Orthorhombic NaZnHBr2 from first principles

This crystal was modelled from NaZnHCl2 (Pmmm; itself a randomly generated crystal) by replacing Cl by Br.

Method
We optimised the atoms and lattice with plane-wave PBEsol in Quantum ESPRESSO, keeping the symmetry. We then ran the hybrid HSE06@PBE (GPAW) and PBEsol+D3(BJ)+U (VASP; U = 7.5 eV on Zn d) on the result. For comparison we relaxed it with the machine-learned potential SevenNet-0.

Computing times, on virtual CPUs of a shared server
Method | k-points | One run
PBEsol (Quantum ESPRESSO) | 8×8×4 | 2.4 min on 2 CPUs
PBEsol+D3(BJ)+U (VASP) | 8×8×4 | not given
HSE06@PBE (GPAW) | 4×4×2 | not given
SevenNet-0 | n/a | under 1 s on 1 CPU
One run is the wall time to compute the 5-atom cell from scratch, at fixed geometry with those k-points, plus any analysis of its bands, orbitals and charges, which differs between methods.

A machine-learned potential finds that this structure, once disturbed, distorts and gains at least 41 meV per atom. The HSE06@PBE k-mesh misses a band edge, which was reached by a step of 0.20 eV along the PBEsol bands. The formation energy's elemental references include the Br2 molecule.

Structure
The crystal is orthorhombic (Pmmm). Its primitive cell in extended XYZ format, in Å:
5
Lattice="3.5102 0 0 0 3.7361 0 0 0 7.3934" pbc="T T T"
H 0 1.868 0
Na 0 1.868 3.697
Br 1.755 0 5.458
Br 1.755 0 1.936
Zn 1.755 1.868 0

Zn has 4 Br at 2.69 and 2 H at 1.76 Å.

Properties
Property | Method and value
Band gap (eV) | PBEsol gives 1.52, HSE06@PBE gives 2.67, PBEsol+D3(BJ)+U gives 1.87
Formation energy (eV/atom) | PBEsol gives −0.829, SevenNet-0 gives −0.789
Volume per atom (Å³) | PBEsol gives 19.39, SevenNet-0 gives 20.37

In PBEsol the gap is indirect; the valence edge is mainly Br p; the conduction edge is mainly Zn s. mBJ in the program VASP has no result, as it failed a test of convergence.

Stability
At 0 K, SevenNet-0 finds it unstable against strain.